Relaxed point defects in ErGaS3 (Ama2)

Each is one defect in a periodic cell, named by the atoms that it adds and removes. Nearby atoms may have rearranged, and its site needn't be the most stable one. Unless it was free, the lattice is the bulk crystal's, which may come from another functional.

One S vacancy (Er10Ga10S29, charge +2), loosely relaxed in r2SCAN+rVV10:
49
Lattice="-7.6612 0 6.2777 0 -10.3234 3.1389 11.4919 0 6.2777" pbc="T T T"
S 1 -2.235 1.367
Er 0.943 -6.765 3.148
Ga -2.862 -2.408 3.601
Ga 0.967 -2.436 3.577
Ga 4.783 -2.436 3.605
S -0.969 -8.196 4.406
S 2.895 -8.168 4.418
S -4.792 -1.493 4.503
S -0.928 -1.468 4.511
S 2.867 -1.482 4.514
S 6.687 -1.474 4.516
S 4.817 -4.564 4.648
S -2.87 -4.548 4.624
S 0.964 -4.546 4.623
Er -4.797 -3.518 6.291
Er -0.958 -3.515 6.279
Er 2.875 -3.525 6.289
Ga -1.589 -7.724 6.412
Ga 3.503 -7.695 6.433
Er 6.698 -3.452 6.375
Ga 6.844 -7.9 6.642
Ga -4.946 -7.903 6.686
S -3.044 -8.886 7.59
S 4.963 -8.872 7.583
S 8.662 -8.864 7.582
S -0.862 -5.996 7.651
S 2.798 -5.971 7.673
S 6.7 -5.819 7.72
S 10.548 -5.802 7.742
S -2.862 -2.377 7.664
S 0.958 -2.449 7.696
S 4.74 -2.29 7.659
S 8.624 -2.219 7.666
S -4.816 -5.819 7.752
Er -2.874 -6.785 9.376
Er 8.612 -6.784 9.358
Er 4.807 -6.784 9.454
Er 0.978 -6.611 9.585
Ga 0.96 -2.363 9.91
Ga 4.773 -2.42 9.88
S -0.915 -8.012 10.682
S 2.844 -8.026 10.711
S 6.713 -8.017 10.747
S 2.874 -1.45 10.8
S 4.742 -4.529 10.911
S 0.962 -4.481 10.993
Er 2.893 -3.443 12.649
Ga 2.873 -7.896 12.95
S 4.724 -8.863 13.911

One S vacancy (Er10Ga10S29, charge -2), relaxed in r2SCAN+rVV10:
49
Lattice="-7.6612 0 6.2777 0 -10.3234 3.1389 11.4919 0 6.2777" pbc="T T T"
S 0.934 -2.315 1.286
Er 0.96 -6.875 3.249
Ga -2.867 -2.433 3.513
Ga 0.943 -2.43 3.519
Ga 4.778 -2.41 3.506
S -4.798 -1.512 4.416
S -0.96 -1.451 4.413
S 6.734 -1.527 4.4
S 2.85 -1.435 4.399
S -0.969 -7.896 4.649
S -2.859 -4.505 4.588
S 0.946 -4.486 4.597
S 4.735 -4.477 4.575
S 2.883 -7.875 4.658
Er 6.705 -3.571 6.21
Er -0.959 -3.556 6.307
Er -4.779 -3.544 6.276
Er 2.868 -3.517 6.29
Ga 6.785 -7.878 6.672
Ga -4.834 -7.847 6.748
Ga 2.68 -8.172 6.994
Ga -0.777 -8.142 7.005
S 4.974 -8.839 7.609
S 8.681 -8.832 7.598
S 4.834 -2.265 7.562
S 8.627 -2.33 7.557
S -2.893 -2.214 7.558
S 0.947 -2.206 7.556
S -3.03 -8.828 7.669
S 6.773 -5.776 7.745
S -4.835 -5.759 7.814
S 10.547 -5.78 7.798
S -1.043 -5.595 7.9
S 2.91 -5.576 7.867
Er 0.957 -6.928 9.094
Er 4.766 -6.827 9.316
Er -2.876 -6.858 9.453
Er 8.649 -6.868 9.476
Ga 0.958 -2.547 9.763
Ga 4.795 -2.488 9.782
S -0.876 -8.016 10.725
S 2.842 -7.966 10.734
S 2.867 -1.558 10.675
S 6.663 -7.951 10.798
S 0.954 -4.615 10.824
S 4.831 -4.55 10.874
Er 2.865 -3.597 12.497
Ga 2.881 -7.835 12.957
S 4.742 -8.82 13.891

One S vacancy (Er10Ga10S29, charge +1, atomic moments summing to 0.6 μB), relaxed in r2SCAN+rVV10:
49
Lattice="-7.6612 0 6.2777 0 -10.3234 3.1389 11.4919 0 6.2777" pbc="T T T"
S 0.988 -2.279 1.375
Er 0.958 -6.8 3.169
Ga -2.866 -2.422 3.609
Ga 0.97 -2.447 3.595
Ga 4.765 -2.416 3.607
S 2.733 -8.266 4.414
S -1.004 -8.166 4.444
S -4.795 -1.513 4.516
S -0.935 -1.479 4.514
S 2.849 -1.47 4.528
S 6.689 -1.467 4.522
S -2.864 -4.557 4.629
S 0.952 -4.548 4.645
S 4.792 -4.527 4.645
Ga 3.833 -7.365 6.161
Er -4.796 -3.555 6.308
Er -0.967 -3.523 6.306
Er 2.868 -3.528 6.325
Er 6.686 -3.471 6.361
Ga -1.612 -7.677 6.452
Ga 6.857 -7.962 6.642
Ga -4.932 -7.881 6.706
S 4.939 -8.836 7.515
S -3.045 -8.889 7.602
S 8.702 -8.879 7.59
S -0.952 -5.957 7.719
S 2.792 -5.919 7.677
S 6.73 -5.83 7.691
S 10.552 -5.807 7.74
S -2.878 -2.351 7.659
S 0.942 -2.381 7.687
S 4.755 -2.278 7.667
S 8.622 -2.252 7.67
S -4.784 -5.819 7.803
Er 4.794 -6.816 9.368
Er 8.608 -6.796 9.353
Er 0.983 -6.615 9.536
Er -2.936 -6.887 9.565
Ga 4.778 -2.452 9.887
Ga 0.952 -2.368 9.907
S -0.838 -8.089 10.672
S 2.856 -8.021 10.694
S 6.698 -7.978 10.762
S 2.878 -1.472 10.8
S 4.753 -4.553 10.907
S 0.948 -4.488 10.97
Er 2.887 -3.478 12.635
Ga 2.884 -7.888 12.93
S 4.723 -8.861 13.884

One Er vacancy (Er9Ga10S30, charge -3), relaxed in r2SCAN+rVV10:
49
Lattice="-7.6612 0 6.2777 0 -10.3234 3.1389 11.4919 0 6.2777" pbc="T T T"
S 0.966 -2.285 1.34
Ga 4.79 -2.453 3.54
Ga 0.954 -2.522 3.575
Ga -2.878 -2.436 3.556
S 2.887 -1.495 4.44
S -0.822 -7.973 4.517
S 2.758 -7.986 4.517
S -4.787 -1.504 4.47
S -0.964 -1.502 4.457
S 6.703 -1.498 4.455
S -2.9 -4.518 4.582
S 0.965 -4.541 4.609
S 4.818 -4.526 4.606
Er -0.929 -3.626 6.224
Er 2.837 -3.583 6.219
Er -4.782 -3.594 6.33
Er 6.697 -3.545 6.303
Ga -4.889 -7.858 6.745
Ga -1.008 -7.896 6.671
Ga 2.873 -7.889 6.668
Ga 6.744 -7.844 6.73
S -2.923 -8.83 7.619
S 4.826 -8.801 7.635
S 8.66 -8.812 7.578
S -2.838 -2.32 7.596
S 0.95 -2.346 7.607
S 4.764 -2.318 7.605
S 8.616 -2.274 7.603
S 0.947 -8.81 7.664
S -4.826 -5.774 7.708
S 10.562 -5.761 7.707
S -1.019 -5.798 7.8
S 2.891 -5.781 7.784
S 6.746 -5.767 7.798
Er -3.095 -6.851 9.436
Er 0.919 -6.799 9.398
Er 4.83 -6.806 9.444
Er 8.846 -6.85 9.459
Ga 0.958 -2.454 9.832
Ga 4.782 -2.409 9.835
S 2.853 -1.504 10.748
S -1.01 -7.92 10.786
S 2.861 -7.921 10.764
S 6.781 -7.914 10.764
S 0.952 -4.516 10.898
S 4.783 -4.496 10.881
Er 2.883 -3.583 12.606
Ga 2.996 -7.834 13.025
S 4.788 -8.989 13.722

One Er vacancy (Er9Ga10S30, charge -2, atomic moments summing to 0.7 μB), relaxed in r2SCAN+rVV10:
49
Lattice="-7.6612 0 6.2777 0 -10.3234 3.1389 11.4919 0 6.2777" pbc="T T T"
S 0.969 -2.284 1.343
Ga 4.789 -2.452 3.547
Ga 0.953 -2.526 3.574
Ga -2.877 -2.439 3.559
S 2.883 -1.495 4.436
S -0.676 -8.017 4.534
S 2.585 -8.027 4.518
S -4.779 -1.504 4.477
S -0.964 -1.5 4.454
S 6.696 -1.493 4.468
S -2.888 -4.534 4.589
S 0.961 -4.542 4.627
S 4.811 -4.541 4.613
Er -0.93 -3.591 6.23
Er 2.837 -3.557 6.228
Er -4.783 -3.587 6.319
Er 6.693 -3.528 6.308
Ga -4.889 -7.859 6.702
Ga -0.955 -7.886 6.728
Ga 2.822 -7.877 6.712
Ga 6.744 -7.836 6.715
S -2.907 -8.82 7.582
S 4.795 -8.795 7.581
S 8.667 -8.803 7.57
S -2.846 -2.324 7.605
S 0.95 -2.342 7.624
S 4.763 -2.312 7.611
S 8.619 -2.283 7.608
S 0.943 -8.832 7.713
S -4.869 -5.787 7.701
S 10.617 -5.777 7.711
S -1.028 -5.8 7.809
S 2.872 -5.788 7.785
S 6.77 -5.773 7.798
Er -3.136 -6.801 9.388
Er 0.908 -6.787 9.449
Er 4.845 -6.809 9.439
Er 8.883 -6.801 9.407
Ga 0.955 -2.444 9.847
Ga 4.784 -2.408 9.839
S 6.845 -7.925 10.731
S -1.083 -7.924 10.771
S 2.871 -7.94 10.753
S 2.857 -1.504 10.758
S 0.946 -4.516 10.913
S 4.782 -4.506 10.868
Er 2.888 -3.579 12.605
Ga 3.011 -7.848 13.007
S 4.807 -9.009 13.698

One Ga vacancy (Er10Ga9S30, charge -3), loosely relaxed in r2SCAN+rVV10:
49
Lattice="-7.6612 0 6.2777 0 -10.3234 3.1389 11.4919 0 6.2777" pbc="T T T"
S 0.944 -2.414 1.437
Er 0.964 -6.715 3.213
Ga -2.91 -2.389 3.624
Ga 4.803 -2.398 3.601
S -0.968 -8.082 4.454
S 2.893 -8.079 4.454
S -4.872 -1.484 4.463
S -1.122 -1.465 4.466
S 6.797 -1.52 4.453
S 3.058 -1.449 4.505
S -2.985 -4.555 4.63
S 4.844 -4.579 4.614
S 0.957 -4.778 4.807
Er -0.924 -3.439 6.06
Er 2.815 -3.435 6.07
Er 6.713 -3.516 6.257
Er -4.86 -3.392 6.404
Ga -4.807 -7.855 6.697
Ga -0.955 -7.865 6.68
Ga 2.876 -7.858 6.676
Ga 6.717 -7.857 6.685
S -2.892 -8.825 7.57
S 0.964 -8.832 7.575
S 4.815 -8.809 7.578
S 8.62 -8.816 7.596
S 0.962 -2.321 7.603
S -0.993 -5.797 7.738
S 2.915 -5.79 7.74
S -2.781 -2.386 7.658
S 4.769 -2.437 7.65
S 8.554 -2.329 7.65
S -4.805 -5.798 7.759
S 6.73 -5.792 7.76
S 10.524 -5.799 7.771
Er -2.878 -6.793 9.399
Er 0.961 -6.754 9.353
Er 4.784 -6.774 9.414
Er 8.633 -6.763 9.46
Ga 0.997 -2.501 9.811
Ga 4.777 -2.517 9.867
S -0.931 -8.001 10.737
S 2.861 -7.998 10.75
S 6.696 -8.033 10.743
S 2.873 -1.514 10.712
S 1.009 -4.566 10.908
S 4.774 -4.582 10.947
Er 2.949 -3.413 12.674
Ga 2.877 -7.856 12.981
S 4.778 -8.813 13.876

One Ga vacancy (Er10Ga9S30, charge -2, atomic moments summing to 0.6 μB), relaxed in r2SCAN+rVV10:
49
Lattice="-7.6612 0 6.2777 0 -10.3234 3.1389 11.4919 0 6.2777" pbc="T T T"
S 0.936 -2.443 1.528
Er 0.966 -6.69 3.188
Ga -2.983 -2.436 3.601
Ga 4.862 -2.395 3.556
S -1.111 -1.513 4.397
S 3.041 -1.486 4.415
S -0.948 -8.046 4.458
S 2.872 -8.045 4.463
S -4.874 -1.473 4.488
S 6.796 -1.505 4.459
S 4.851 -4.558 4.575
S -2.993 -4.549 4.646
S 0.939 -4.64 4.72
Er -0.929 -3.51 6.13
Er 2.83 -3.466 6.092
Er 6.707 -3.532 6.258
Er -4.87 -3.395 6.433
Ga -4.798 -7.883 6.692
Ga -0.942 -7.882 6.683
Ga 2.878 -7.868 6.686
Ga 6.713 -7.881 6.697
S -2.868 -8.849 7.577
S 0.968 -8.834 7.595
S 4.802 -8.819 7.599
S 8.622 -8.827 7.605
S 4.767 -2.409 7.639
S -2.776 -2.289 7.601
S 0.967 -2.346 7.604
S 8.544 -2.303 7.643
S -4.771 -5.813 7.741
S -0.982 -5.808 7.745
S 2.903 -5.788 7.735
S 6.715 -5.801 7.759
S 10.51 -5.797 7.76
Er -2.874 -6.814 9.413
Er 0.966 -6.757 9.382
Er 4.784 -6.768 9.432
Er 8.626 -6.777 9.454
Ga 1.004 -2.488 9.82
Ga 4.768 -2.5 9.862
S -0.931 -8.012 10.748
S 6.696 -8.049 10.741
S 2.877 -1.497 10.725
S 2.866 -8.01 10.751
S 1.018 -4.548 10.922
S 4.777 -4.556 10.958
Er 2.945 -3.409 12.688
Ga 2.872 -7.863 12.98
S 4.781 -8.803 13.89

One interstitial S atom (Er10Ga10S31, charge -2), loosely relaxed in r2SCAN+rVV10:
51
Lattice="-7.6612 0 6.2777 0 -10.3234 3.1389 11.4919 0 6.2777" pbc="T T T"
S 0.888 -2.317 1.293
Er 0.891 -6.753 3.099
Ga -2.85 -2.478 3.504
Ga 0.953 -2.513 3.514
Ga 4.783 -2.371 3.583
S -0.946 -1.531 4.421
S 2.834 -1.489 4.436
S -4.705 -1.369 4.402
S -0.987 -8.018 4.459
S 2.885 -7.896 4.461
S 6.66 -1.369 4.485
S 4.753 -4.468 4.638
S -2.909 -4.502 4.696
S 1.032 -4.526 4.707
Er -4.813 -3.402 6.247
Er -0.948 -3.532 6.292
Er 6.711 -3.497 6.285
Er 2.88 -3.464 6.364
Ga -4.789 -7.853 6.684
Ga -0.929 -7.801 6.674
Ga 2.876 -7.812 6.689
Ga 6.678 -7.835 6.683
S 0.954 -8.799 7.531
S 4.784 -8.809 7.543
S 8.651 -8.745 7.518
S 4.817 -2.134 7.544
S -2.852 -8.747 7.607
S -2.849 -2.283 7.63
S 8.671 -2.345 7.555
S 0.928 -2.161 7.562
S -4.803 -5.743 7.708
S -0.839 -5.769 7.812
S 2.884 -5.771 7.826
S 6.604 -5.785 7.781
S 10.527 -5.343 8.3
Er -2.852 -6.698 9.382
Er 8.632 -6.719 9.354
Er 1.138 -6.965 9.609
Er 4.636 -6.964 9.612
Ga 0.901 -2.29 9.792
Ga 4.837 -2.276 9.773
S 2.873 -9.08 10.266
S -0.993 -7.995 10.737
S 0.753 -4.379 10.712
S 4.979 -4.357 10.694
S 2.869 -1.484 10.735
S 6.748 -8.026 10.751
S 2.893 -6.342 11.579
Ga 2.871 -8.428 12.424
Er 2.876 -3.803 12.445
S 4.748 -8.774 13.806

One interstitial S atom (Er10Ga10S31, charge -1, atomic moments summing to 0.7 μB), loosely relaxed in r2SCAN+rVV10:
51
Lattice="-7.6612 0 6.2777 0 -10.3234 3.1389 11.4919 0 6.2777" pbc="T T T"
S 0.903 -2.284 1.288
Er 0.91 -6.738 3.114
Ga 0.947 -2.465 3.511
Ga -2.847 -2.442 3.501
Ga 4.78 -2.369 3.575
S -0.949 -1.496 4.429
S 2.839 -1.472 4.444
S -4.718 -1.383 4.406
S -0.977 -8.006 4.453
S 2.882 -7.907 4.459
S 6.665 -1.382 4.476
S 4.765 -4.466 4.633
S -2.9 -4.486 4.664
S 1.009 -4.503 4.671
Er -0.95 -3.505 6.284
Er 2.875 -3.472 6.338
Er 6.708 -3.473 6.286
Er -4.807 -3.41 6.254
Ga -4.771 -7.856 6.677
Ga -0.941 -7.807 6.671
Ga 2.871 -7.825 6.681
Ga 6.675 -7.836 6.672
S 0.95 -8.799 7.537
S 4.785 -8.813 7.544
S 4.801 -2.133 7.549
S -2.851 -8.759 7.609
S 8.618 -8.791 7.569
S -2.858 -2.273 7.624
S 8.666 -2.299 7.553
S 0.941 -2.16 7.566
S -4.805 -5.752 7.698
S -0.858 -5.763 7.796
S 2.885 -5.775 7.813
S 6.625 -5.784 7.766
S 10.522 -5.431 8.166
Er -2.861 -6.702 9.384
Er 8.627 -6.718 9.385
Er 1.076 -6.916 9.542
Er 4.7 -6.92 9.541
Ga 0.909 -2.299 9.794
Ga 4.831 -2.286 9.778
S 2.877 -8.976 10.349
S -0.986 -8.008 10.732
S 6.735 -8.045 10.745
S 4.918 -4.375 10.73
S 2.871 -1.457 10.719
S 0.817 -4.39 10.755
S 2.894 -6.536 11.523
Er 2.877 -3.72 12.479
Ga 2.874 -8.534 12.615
S 4.787 -8.814 13.857

One interstitial Er atom (Er11Ga10S30, charge +3), loosely relaxed in r2SCAN+rVV10:
51
Lattice="-7.6612 0 6.2777 0 -10.3234 3.1389 11.4919 0 6.2777" pbc="T T T"
S 1.013 -2.207 1.265
Er 0.938 -6.883 3.162
Ga 1.116 -2.49 3.448
Ga -3.003 -2.497 3.466
Ga 4.892 -2.306 3.468
S -0.923 -1.641 4.343
S -4.783 -1.469 4.447
S 2.935 -1.446 4.372
S 6.75 -1.385 4.429
S 4.839 -4.416 4.518
S 2.858 -8.101 4.564
S -0.96 -8.034 4.569
S -2.89 -4.543 4.572
S 1.061 -4.538 4.556
Er -0.914 -3.794 6.167
Er 2.948 -3.487 6.222
Er -4.756 -3.501 6.268
Er 6.741 -3.501 6.276
Er -0.779 -0.116 6.459
Ga -4.829 -7.95 6.752
Ga -0.994 -7.907 6.771
Ga 2.946 -7.92 6.772
Ga 6.712 -7.958 6.855
S -2.669 -2.078 7.449
S 0.891 -2.105 7.463
S 8.648 -8.903 7.644
S 4.807 -2.283 7.592
S 8.647 -2.221 7.565
S 4.792 -8.899 7.716
S -2.823 -8.894 7.772
S 0.871 -8.879 7.778
S -4.771 -5.834 7.768
S -0.984 -5.822 7.839
S 2.861 -5.817 7.751
S 6.694 -5.824 7.751
S 10.536 -5.815 7.775
Er 8.624 -6.872 9.443
Er -2.96 -6.754 9.502
Er 4.813 -6.814 9.515
Er 1.008 -6.7 9.485
Ga 4.79 -2.418 9.817
Ga 0.984 -2.304 9.792
S 2.896 -1.453 10.71
S 2.842 -8.06 10.775
S 6.729 -8.093 10.819
S -0.969 -8.04 10.84
S 0.976 -4.422 10.81
S 4.832 -4.501 10.904
Er 2.902 -3.527 12.562
Ga 2.884 -7.908 13.002
S 4.777 -8.9 13.93

One interstitial Ga atom (Er10Ga11S30, charge +3), loosely relaxed in r2SCAN+rVV10:
51
Lattice="-7.6612 0 6.2777 0 -10.3234 3.1389 11.4919 0 6.2777" pbc="T T T"
S 0.914 -2.237 1.291
Er 1 -6.796 3.167
Ga 4.507 -2.472 3.453
Ga 0.913 -2.376 3.522
Ga -2.835 -2.104 3.533
S -2.916 -4.288 4.449
S 6.855 -1.588 4.409
S -4.787 -1.334 4.449
S -0.952 -8.034 4.464
S 2.906 -7.993 4.499
S 4.812 -4.468 4.541
S 2.806 -1.459 4.499
S -0.924 -1.364 4.483
S 0.924 -4.484 4.553
Ga 8.625 -0.546 5.489
Er -0.978 -3.551 6.244
Er 2.846 -3.608 6.271
Er 6.662 -3.633 6.273
Er -4.782 -3.456 6.3
Ga -4.757 -7.9 6.71
Ga -0.933 -7.906 6.691
Ga 2.865 -7.918 6.716
Ga 6.545 -7.92 6.694
S 8.621 -2.018 7.415
S 0.952 -2.282 7.527
S 0.964 -8.89 7.578
S -2.85 -8.848 7.599
S -2.849 -2.166 7.585
S 4.795 -2.249 7.552
S 4.755 -8.906 7.671
S 8.629 -8.766 7.74
S -4.762 -5.775 7.716
S 10.504 -5.849 7.74
S 6.723 -5.857 7.76
S -0.917 -5.803 7.752
S 2.887 -5.827 7.803
Er 0.961 -6.943 9.431
Er -2.844 -6.843 9.402
Er 4.78 -6.859 9.467
Er 8.633 -6.661 9.581
Ga 0.948 -2.773 9.667
Ga 5.005 -2.445 9.728
S 2.738 -1.597 10.659
S 2.889 -8.159 10.789
S -0.967 -8.136 10.787
S 6.74 -8.053 10.763
S 4.809 -4.451 10.838
S 0.963 -4.67 10.937
Er 2.931 -3.623 12.554
Ga 3.036 -7.913 12.972
S 4.842 -8.871 13.94

One interstitial Ga atom (Er10Ga11S30, charge +1), loosely relaxed in r2SCAN+rVV10:
51
Lattice="-7.6612 0 6.2777 0 -10.3234 3.1389 11.4919 0 6.2777" pbc="T T T"
S 0.901 -2.304 1.323
Er 0.998 -6.837 3.118
Ga 0.939 -2.476 3.547
Ga 4.759 -2.43 3.555
Ga -2.87 -2.48 3.653
S 2.881 -8.097 4.432
S -1.028 -7.98 4.395
S -4.784 -1.49 4.467
S -0.959 -1.496 4.473
S 2.843 -1.513 4.465
S 6.718 -1.511 4.475
S 0.93 -4.563 4.609
S 4.753 -4.551 4.558
S -2.867 -4.552 4.723
Er 6.669 -3.603 6.21
Er 2.868 -3.551 6.277
Er -4.789 -3.489 6.336
Er -0.937 -3.502 6.328
Ga 6.635 -7.952 6.641
Ga -0.966 -7.895 6.645
Ga -4.771 -7.899 6.653
Ga 2.864 -7.944 6.654
S -2.869 -8.875 7.528
S 0.933 -8.879 7.523
S 4.766 -8.913 7.58
S 8.616 -8.782 7.584
S 0.99 -2.265 7.608
S 4.812 -2.319 7.59
S -2.86 -2.241 7.618
S 2.858 -5.854 7.719
S 6.624 -5.858 7.67
S 10.611 -5.855 7.678
S -4.775 -5.826 7.722
S -0.958 -5.828 7.727
S 8.623 -2.69 7.706
Er 8.616 -6.569 9.304
Er -2.863 -6.855 9.389
Er 0.948 -6.874 9.384
Er 4.751 -6.857 9.383
Ga 0.959 -2.466 9.819
Ga 4.819 -2.468 9.813
Ga 8.616 -10.119 10.028
S -0.962 -8.12 10.708
S 2.869 -8.129 10.709
S 6.775 -7.975 10.681
S 2.875 -1.527 10.744
S 0.955 -4.576 10.835
S 4.854 -4.565 10.856
Er 2.907 -3.62 12.479
Ga 2.93 -7.946 12.923
S 4.825 -8.887 13.831

One interstitial Ga atom (Er10Ga11S30, charge +2, atomic moments summing to 0.7 μB), loosely relaxed in r2SCAN+rVV10:
51
Lattice="-7.6612 0 6.2777 0 -10.3234 3.1389 11.4919 0 6.2777" pbc="T T T"
S 0.922 -2.317 1.324
Er 1.007 -6.851 3.103
Ga 0.952 -2.482 3.549
Ga 4.758 -2.445 3.548
Ga -2.871 -2.339 3.59
S -1.072 -8.156 4.38
S 2.869 -8.095 4.449
S 6.714 -1.508 4.438
S -4.816 -1.478 4.469
S -0.933 -1.49 4.475
S 2.851 -1.533 4.473
S 0.926 -4.595 4.592
S 4.79 -4.561 4.575
S -2.881 -4.472 4.588
Er 6.674 -3.542 6.215
Er 2.866 -3.58 6.271
Er -4.79 -3.51 6.312
Er -0.948 -3.53 6.307
Ga -4.746 -7.994 6.68
Ga -0.962 -7.984 6.674
Ga 2.861 -7.957 6.674
Ga 6.6 -7.94 6.677
S -2.857 -8.949 7.57
S 0.948 -8.908 7.557
S 4.763 -8.921 7.615
S 8.614 -8.828 7.647
S -2.866 -2.288 7.61
S 0.975 -2.309 7.593
S 4.795 -2.323 7.585
S 8.618 -2.183 7.583
S -4.77 -5.891 7.682
S -0.97 -5.887 7.686
S 6.655 -5.837 7.71
S 10.578 -5.837 7.69
S 2.879 -5.873 7.75
Er 8.626 -6.55 9.323
Er -2.856 -6.867 9.414
Er 0.948 -6.866 9.403
Er 4.746 -6.87 9.408
Ga 0.954 -2.487 9.804
Ga 4.805 -2.469 9.802
Ga 8.624 -9.871 9.968
S 6.835 -8.151 10.67
S 2.865 -8.14 10.745
S 2.869 -1.519 10.713
S -0.947 -8.121 10.752
S 0.953 -4.575 10.879
S 4.813 -4.567 10.872
Er 2.895 -3.547 12.485
Ga 2.95 -7.944 12.948
S 4.817 -8.918 13.849

S in place of one Er atom (Er9Ga10S31, charge +1), loosely relaxed in r2SCAN+rVV10:
50
Lattice="-7.6612 0 6.2777 0 -10.3234 3.1389 11.4919 0 6.2777" pbc="T T T"
S 0.951 -2.269 1.348
S 0.976 -7.367 3.337
Ga 0.956 -2.538 3.567
Ga -2.879 -2.407 3.555
Ga 4.775 -2.422 3.552
S 2.7 -8.187 4.336
S -0.737 -8.191 4.355
S -0.957 -1.471 4.426
S 2.863 -1.493 4.443
S -4.805 -1.469 4.458
S 6.69 -1.475 4.466
S -2.894 -4.512 4.628
S 4.794 -4.536 4.619
S 0.947 -4.557 4.67
Er -0.925 -3.462 6.24
Er -4.8 -3.497 6.304
Er 2.826 -3.499 6.254
Er 6.698 -3.483 6.288
Ga 6.682 -7.868 6.66
Ga -0.84 -7.833 6.72
Ga 2.813 -7.843 6.713
Ga -4.677 -7.727 6.686
S -2.783 -8.803 7.492
S 4.729 -8.833 7.491
S 0.983 -8.862 7.61
S 8.579 -8.817 7.626
S -2.87 -2.295 7.611
S 4.771 -2.295 7.604
S 8.62 -2.282 7.608
S 0.959 -2.25 7.619
S -0.892 -5.786 7.742
S -4.842 -5.774 7.772
S 2.858 -5.815 7.772
S 6.692 -5.806 7.758
S 10.59 -5.779 7.808
Er -2.899 -6.675 9.321
Er 4.809 -6.824 9.448
Er 8.656 -6.687 9.366
Er 0.971 -6.811 9.519
Ga 4.785 -2.458 9.82
Ga 0.955 -2.397 9.831
S -1.056 -8.021 10.714
S 2.892 -1.478 10.742
S 2.92 -8.076 10.842
S 6.772 -8.056 10.767
S 0.963 -4.512 10.893
S 4.78 -4.543 10.881
Er 2.882 -3.517 12.582
Ga 2.774 -7.762 13.041
S 4.811 -8.75 14.174

S in place of one Er atom (Er9Ga10S31, charge -1), relaxed in r2SCAN+rVV10:
50
Lattice="-7.6612 0 6.2777 0 -10.3234 3.1389 11.4919 0 6.2777" pbc="T T T"
S 0.981 -2.187 1.287
Ga -2.882 -2.414 3.538
Ga 4.798 -2.389 3.536
Ga 0.974 -2.313 3.523
S 0.92 -7.164 4.332
S -0.994 -1.395 4.418
S 2.923 -1.384 4.437
S -0.802 -8.349 4.505
S 2.686 -8.274 4.506
S -4.781 -1.497 4.466
S 6.71 -1.46 4.465
S -2.853 -4.512 4.58
S 4.798 -4.494 4.587
S 0.976 -4.319 4.573
Er -0.923 -3.464 6.198
Er 2.85 -3.469 6.225
Er -4.78 -3.562 6.307
Er 6.701 -3.485 6.287
Ga -4.921 -7.844 6.707
Ga 6.739 -7.819 6.669
Ga -1.01 -8.003 6.769
Ga 2.882 -7.949 6.769
S 8.647 -8.784 7.533
S -2.967 -8.836 7.632
S 4.855 -8.816 7.604
S -2.854 -2.275 7.593
S 0.958 -2.327 7.648
S 4.779 -2.275 7.611
S 8.628 -2.253 7.593
S 0.947 -8.856 7.693
S -4.907 -5.772 7.716
S -1.014 -5.834 7.657
S 2.882 -5.816 7.688
S 10.628 -5.773 7.74
S 6.75 -5.755 7.775
Er -3.045 -6.694 9.275
Er 8.777 -6.744 9.31
Er 4.84 -6.795 9.448
Er 0.917 -6.736 9.409
Ga 4.777 -2.388 9.84
Ga 0.973 -2.412 9.869
S -1.102 -7.874 10.723
S 2.846 -7.908 10.732
S 6.856 -7.907 10.737
S 2.865 -1.48 10.78
S 0.954 -4.504 10.904
S 4.782 -4.494 10.863
Er 2.897 -3.564 12.614
Ga 2.995 -7.831 12.993
S 4.782 -9.008 13.678

S in place of one Er atom (Er9Ga10S31, charge -3), loosely relaxed in r2SCAN+rVV10:
50
Lattice="-7.6612 0 6.2777 0 -10.3234 3.1389 11.4919 0 6.2777" pbc="T T T"
S 0.924 -2.255 1.335
Ga -2.909 -2.397 3.546
Ga 4.754 -2.42 3.525
Ga 0.921 -2.448 3.567
S 2.856 -1.452 4.435
S 6.661 -1.437 4.431
S -0.94 -8.065 4.463
S 2.228 -7.074 4.534
S -4.814 -1.468 4.468
S -0.999 -1.46 4.457
S -2.925 -4.477 4.58
S 0.901 -4.471 4.624
S 4.789 -4.494 4.573
Er 2.812 -3.547 6.225
Er -4.825 -3.572 6.325
Er -0.976 -3.575 6.257
Er 6.655 -3.485 6.272
Ga -1.063 -7.858 6.615
Ga 2.812 -7.875 6.58
Ga -4.904 -7.841 6.696
Ga 6.734 -7.772 6.71
S -2.938 -8.838 7.537
S 0.926 -8.765 7.587
S 8.631 -8.762 7.555
S 4.771 -8.689 7.571
S 0.918 -2.29 7.603
S 4.73 -2.251 7.589
S -2.891 -2.243 7.579
S 8.58 -2.231 7.593
S -4.802 -5.768 7.674
S 10.551 -5.72 7.71
S -1.097 -5.793 7.784
S 2.863 -5.689 7.827
S 6.724 -5.702 7.782
Er 0.904 -6.728 9.348
Er 8.802 -6.802 9.436
Er 4.787 -6.73 9.435
Er -3.156 -6.976 9.472
Ga 0.927 -2.397 9.826
Ga 4.754 -2.353 9.822
S -4.53 -9.025 10.64
S 2.823 -7.866 10.746
S 6.727 -7.892 10.715
S 2.825 -1.454 10.74
S -0.983 -7.87 10.771
S 0.907 -4.468 10.881
S 4.748 -4.443 10.869
Er 2.839 -3.548 12.593
Ga 2.975 -7.785 13.007
S 4.766 -8.939 13.711
